Relaxed surfaces of LiGaFe2Ir4 (P4/mmm)

Miller indices refer to the conventional cell with roughly a = 4.2 Å, c = 6.0 Å. A slab's termination, or an adsorbate's site, needn't be the most stable one. Unless it was free, the lattice is the bulk crystal's, which may come from another functional.

A (001) slab (4 Fe, 2 Ga, 8 Ir and 2 Li atoms, net moment 18 μB), relaxed in r2SCAN with the first 8 atoms held:
16
Lattice="4.2205 0 0 0 4.2205 0 0 0 24.7085" pbc="T T F"
Fe 0 0 10.131
Fe 2.11 2.11 10.131
Ir 2.11 0 11.606
Ir 0 2.11 11.606
Li 0 0 13.102
Ga 2.11 2.11 13.102
Ir 2.11 0 14.598
Ir 0 2.11 14.598
Li 0 0 6.979
Ga 2.11 2.11 7.297
Ir 2.11 0 8.643
Ir 0 2.11 8.643
Fe 0 0 16.112
Fe 2.11 2.11 16.138
Ir 2.11 0 17.494
Ir 0 2.11 17.494

A (001) slab (8 Fe, 4 Ga, 16 Ir and 4 Li atoms, net moment 37.2 μB), relaxed in r2SCAN:
32
Lattice="5.9686 0 0 0 5.9686 0 0 0 26.2041" pbc="T T F"
Li 0 0 7.054
Ga 2.984 0 7.379
Ir 1.492 1.574 8.684
Ir 4.476 1.574 8.684
Ir 1.492 4.395 8.684
Ir 4.476 4.395 8.684
Fe 0 0 10.044
Fe 2.984 0 10.076
Fe 0 2.984 10.166
Fe 2.984 2.984 10.199
Ir 1.486 1.468 11.626
Ir 4.483 1.468 11.626
Ir 1.486 4.501 11.626
Ir 4.483 4.501 11.626
Li 0 0 13.127
Ga 2.984 0 13.116
Ga 0 2.984 13.088
Li 2.984 2.984 13.077
Ir 1.499 1.517 14.579
Ir 4.47 1.517 14.579
Ir 1.499 4.452 14.579
Ir 4.47 4.452 14.579
Fe 0 0 16.005
Fe 2.984 0 16.038
Fe 0 2.984 16.128
Fe 2.984 2.984 16.16
Ir 1.492 1.411 17.52
Ir 4.477 1.411 17.52
Ir 1.492 4.558 17.52
Ir 4.477 4.558 17.52
Ga 0 2.984 18.825
Li 2.984 2.984 19.15

A (100) slab (6 Fe, 3 Ga, 12 Ir and 3 Li atoms, net moment 25.7 μB), relaxed in r2SCAN with the first 8 atoms held:
24
Lattice="4.2205 0 0 0 5.9421 0 0 0 24.8711" pbc="T T F"
Ga 2.11 0 11.38
Ir 0 1.496 11.38
Fe 2.11 2.971 11.38
Ir 0 4.446 11.38
Li 0 0 13.491
Ir 2.11 1.496 13.491
Fe 0 2.971 13.491
Ir 2.11 4.446 13.491
Ga 2.11 0 7.026
Fe 2.11 2.971 7.113
Ir 0 1.467 7.289
Ir 0 4.475 7.289
Li 0 0 9.319
Ir 2.11 1.492 9.272
Fe 0 2.971 9.269
Ir 2.11 4.45 9.272
Ga 2.11 0 15.568
Ir 0 1.476 15.608
Fe 2.11 2.971 15.594
Ir 0 4.466 15.608
Ir 2.11 1.516 17.586
Ir 2.11 4.426 17.586
Fe 0 2.971 17.701
Li 0 0 18.234

A (112) slab (10 Fe, 5 Ga, 20 Ir and 5 Li atoms, net moment 44 μB), relaxed in r2SCAN:
40
Lattice="5.9686 0 0 0 8.4221 0 0 0 22.7563" pbc="T T F"
Li 0 4.121 6.741
Fe 0 0.087 7.122
Ga 2.984 4.258 7.075
Ir 1.473 6.366 7.229
Ir 4.496 6.366 7.229
Fe 2.984 8.399 7.162
Ir 1.609 2.063 7.358
Ir 4.36 2.063 7.358
Fe 0 6.265 9.242
Fe 2.984 6.257 9.23
Ga 0 2.062 9.314
Ir 1.488 4.164 9.258
Ir 4.48 4.164 9.258
Ir 1.488 8.369 9.279
Ir 4.481 8.369 9.279
Li 2.984 2.048 9.405
Ir 1.487 6.275 11.336
Ir 4.481 6.275 11.336
Ir 1.487 2.072 11.42
Ir 4.481 2.072 11.42
Fe 0 4.173 11.378
Fe 2.984 4.173 11.378
Li 0 8.385 11.378
Ga 2.984 8.385 11.378
Ga 0 6.285 13.442
Li 2.984 6.299 13.352
Fe 0 2.082 13.515
Fe 2.984 2.09 13.526
Ir 1.488 4.183 13.498
Ir 4.48 4.183 13.498
Ir 1.488 8.4 13.477
Ir 4.481 8.4 13.477
Ir 1.609 6.284 15.399
Ir 4.36 6.284 15.399
Ir 1.473 1.981 15.528
Ir 4.496 1.981 15.528
Fe 0 8.26 15.634
Fe 2.984 8.37 15.594
Ga 2.984 4.089 15.681
Li 0 4.226 16.016

A (113) slab (14 Fe, 7 Ga, 28 Ir and 7 Li atoms, net moment 61.2 μB), relaxed in r2SCAN with the first 20 atoms held:
56
Lattice="5.9686 0 0 2.9843 10.7454 0 0 0 25.4511" pbc="T T F"
Fe 2.984 7.415 10.865
Fe 5.969 7.415 10.865
Ir 4.476 9.474 11.269
Ir 7.461 9.474 11.269
Li 2.984 0.799 11.69
Ga 5.969 0.799 11.69
Ir 1.492 2.87 12.111
Ir 4.476 2.87 12.111
Fe 2.984 4.929 12.515
Fe 5.969 4.929 12.515
Ir 4.476 6.988 12.919
Ir 7.461 6.988 12.919
Li 2.984 9.058 13.34
Ga 5.969 9.058 13.34
Ir 1.492 0.383 13.761
Ir 4.476 0.383 13.761
Fe 2.984 2.442 14.165
Fe 5.969 2.442 14.165
Ir 1.492 4.501 14.57
Ir 4.476 4.501 14.57
Ir 4.512 10.361 7.293
Ir 7.425 10.361 7.293
Fe 5.969 1.588 7.582
Fe 2.984 1.699 7.554
Li 2.984 5.766 7.927
Ir 1.392 3.606 8.127
Ir 4.577 3.606 8.127
Ga 5.969 5.778 8.278
Ir 4.492 7.812 8.843
Ir 7.445 7.812 8.843
Fe 2.984 9.855 9.179
Fe 5.969 9.88 9.232
Ir 1.493 1.198 9.652
Ir 4.476 1.198 9.652
Ga 2.984 3.29 10.061
Li 5.969 3.265 10.13
Ir 1.495 5.373 10.427
Ir 4.474 5.373 10.427
Li 5.969 6.605 14.893
Ga 2.984 6.573 14.958
Ir 4.471 8.662 15.391
Ir 7.466 8.662 15.391
Fe 2.984 10.734 15.806
Fe 5.969 10.721 15.824
Ir 1.484 2.082 16.235
Ir 4.485 2.082 16.235
Ga 5.969 4.114 16.709
Ir 4.571 6.26 16.886
Ir 7.366 6.26 16.886
Li 2.984 4.123 17.058
Fe 2.984 8.123 17.509
Fe 5.969 8.23 17.484
Ir 4.423 10.225 17.764
Ir 7.514 10.225 17.764
Ga 2.984 1.413 18.168
Li 5.969 1.706 18.475
